Relaxed structures from a DFT study of the etch step CCl4(g) → CCl (on 2 Si and 1 Ti) + Cl (on 1 Si and 1 Ti) + 2 Cl (each on 1 Ti) (CCl4 breaking its C-Cl bond) on bare C54-TiSi2(001)

They can include metastable forms and reference structures, such as a clean host or a free molecule. Learned potentials proposed many of the starting structures, and made any amorphous part.

A slab (64 Si and 32 Ti atoms), relaxed in r2SCAN+rVV10 with the first 48 atoms held:
96
Lattice="12.5473 0 0 -1.763 12.492 0 0 0 25" pbc="T T F"
Si 4.962 0.254 6
Ti 2.242 0.781 6
Si 12.07 1.307 6
Si 9.447 1.816 6
Ti 6.727 2.342 6
Si 4.008 2.869 6
Si 1.384 3.377 6
Ti 11.212 3.904 6
Si 8.493 4.43 6
Si 5.869 4.939 6
Ti 3.15 5.465 6
Si 0.43 5.992 6
Si 10.354 6.5 6
Ti 7.634 7.027 6
Si 4.915 7.553 6
Si 2.292 8.062 6
Ti -0.428 8.588 6
Si 9.4 9.115 6
Si 6.776 9.623 6
Ti 4.057 10.15 6
Si 1.338 10.676 6
Si -1.286 11.184 6
Ti 8.542 11.711 6
Si 5.822 12.238 6
Ti 0 0 8.127
Si 9.828 0.527 8.127
Si 7.204 1.035 8.127
Ti 4.485 1.562 8.127
Si 1.765 2.088 8.127
Si 11.689 2.596 8.127
Ti 8.97 3.123 8.127
Si 6.25 3.65 8.127
Si 3.627 4.158 8.127
Ti 0.907 4.684 8.127
Si 10.735 5.211 8.127
Si 8.112 5.719 8.127
Ti 5.392 6.246 8.127
Si 2.673 6.773 8.127
Si 0.049 7.281 8.127
Ti 9.877 7.808 8.127
Si 7.158 8.334 8.127
Si 4.534 8.842 8.127
Ti 1.815 9.369 8.127
Si -0.905 9.896 8.127
Si 9.019 10.404 8.127
Ti 6.299 10.931 8.127
Si 3.58 11.457 8.127
Si 0.956 11.965 8.127
Ti 6.273 -0.001 10.246
Ti 2.697 3.123 10.246
Ti -0.882 6.246 10.246
Ti 8.089 9.369 10.245
Si 3.537 0.579 10.29
Si 0.905 1.071 10.261
Ti 10.758 1.562 10.348
Si 8.063 2.052 10.262
Si 5.434 2.543 10.291
Si -0.042 3.703 10.29
Si 9.875 4.195 10.262
Ti 7.181 4.684 10.347
Si 4.485 5.175 10.261
Si 1.855 5.666 10.291
Si 8.929 6.826 10.291
Si 6.299 7.316 10.262
Ti 3.603 7.807 10.348
Si 0.908 8.298 10.261
Si 10.824 8.788 10.29
Si 5.353 9.949 10.291
Si 2.722 10.441 10.261
Ti 0.026 10.93 10.348
Si 9.878 11.421 10.261
Si 7.247 11.913 10.29
Si 11.29 0.034 12.392
Ti 8.608 0.734 12.389
Ti 0.361 2.388 12.389
Si 10.224 3.089 12.393
Si 7.711 3.158 12.392
Ti 5.026 3.855 12.389
Ti 9.333 5.515 12.389
Si 6.649 6.21 12.392
Si 4.139 6.282 12.392
Ti 1.452 6.98 12.388
Ti 5.756 8.635 12.388
Si 3.071 9.334 12.391
Si 0.558 9.406 12.391
Ti 10.42 10.1 12.388
Ti 2.179 11.759 12.388
Si -0.507 12.456 12.39
Si 5.854 1.178 12.467
Si 3.116 1.942 12.465
Si 2.267 4.303 12.464
Si -0.457 5.067 12.465
Si 11.247 7.425 12.465
Si 8.504 8.193 12.467
Si 7.666 10.55 12.464
Si 4.938 11.311 12.464

A slab (1 C, 4 Cl, 64 Si and 32 Ti atoms), relaxed in r2SCAN+rVV10 with the first 48 atoms held:
101
Lattice="12.5473 0 0 -1.763 12.492 0 0 0 25" pbc="T T F"
Si 4.962 0.254 6
Ti 2.242 0.781 6
Si 12.07 1.307 6
Si 9.447 1.816 6
Ti 6.727 2.342 6
Si 4.008 2.869 6
Si 1.384 3.377 6
Ti 11.212 3.904 6
Si 8.493 4.43 6
Si 5.869 4.939 6
Ti 3.15 5.465 6
Si 0.43 5.992 6
Si 10.354 6.5 6
Ti 7.634 7.027 6
Si 4.915 7.553 6
Si 2.292 8.062 6
Ti -0.428 8.588 6
Si 9.4 9.115 6
Si 6.776 9.623 6
Ti 4.057 10.15 6
Si 1.338 10.676 6
Si -1.286 11.184 6
Ti 8.542 11.711 6
Si 5.822 12.238 6
Ti 0 0 8.127
Si 9.828 0.527 8.127
Si 7.204 1.035 8.127
Ti 4.485 1.562 8.127
Si 1.765 2.088 8.127
Si 11.689 2.596 8.127
Ti 8.97 3.123 8.127
Si 6.25 3.65 8.127
Si 3.627 4.158 8.127
Ti 0.907 4.684 8.127
Si 10.735 5.211 8.127
Si 8.112 5.719 8.127
Ti 5.392 6.246 8.127
Si 2.673 6.773 8.127
Si 0.049 7.281 8.127
Ti 9.877 7.808 8.127
Si 7.158 8.334 8.127
Si 4.534 8.842 8.127
Ti 1.815 9.369 8.127
Si -0.905 9.896 8.127
Si 9.019 10.404 8.127
Ti 6.299 10.931 8.127
Si 3.58 11.457 8.127
Si 0.956 11.965 8.127
Si 8.064 2.048 10.243
Si -0.014 3.646 10.235
Si 1.833 5.714 10.246
Si 6.296 7.315 10.244
Si 10.789 8.876 10.238
Ti 8.087 9.374 10.248
Ti 4.517 12.479 10.245
Si 3.567 0.507 10.252
Si 0.94 1.022 10.258
Ti 10.765 1.566 10.307
Si 5.424 2.558 10.323
Ti 2.701 3.115 10.324
Si 9.864 4.193 10.31
Ti 7.174 4.679 10.341
Si 4.495 5.188 10.293
Ti -0.876 6.253 10.337
Si 8.943 6.797 10.341
Ti 3.594 7.807 10.299
Si 0.878 8.347 10.263
Si 5.357 9.929 10.295
Si 2.754 10.414 10.258
Ti 0.028 10.932 10.312
Si 9.846 11.452 10.258
Si 7.243 11.927 10.296
Si 3.23 1.659 12.346
Si 7.689 3.166 12.33
Si -0.339 4.777 12.332
Si 6.701 6.205 12.331
Si 11.151 7.744 12.315
Si 11.249 0.143 12.371
Ti 8.565 0.756 12.408
Si 5.864 1.187 12.448
Ti 0.444 2.337 12.355
Si 10.259 2.991 12.4
Si 2.22 4.58 12.353
Si 4.123 6.399 12.386
Ti 1.388 7.033 12.356
Ti 5.79 8.605 12.412
Si 3.124 9.232 12.373
Si 0.591 9.522 12.402
Ti 10.333 10.158 12.397
Si 7.609 10.588 12.44
Si 4.99 11.265 12.439
Ti 2.27 11.709 12.404
Si -0.516 12.348 12.391
Si 8.504 8.169 12.455
Ti 4.961 3.872 12.56
Ti 9.382 5.498 12.615
C 8.673 5.313 14.738
Cl 4.957 3.864 14.821
Cl 10.555 5.847 14.946
Cl 8.511 3.783 15.596
Cl 7.723 6.522 15.603
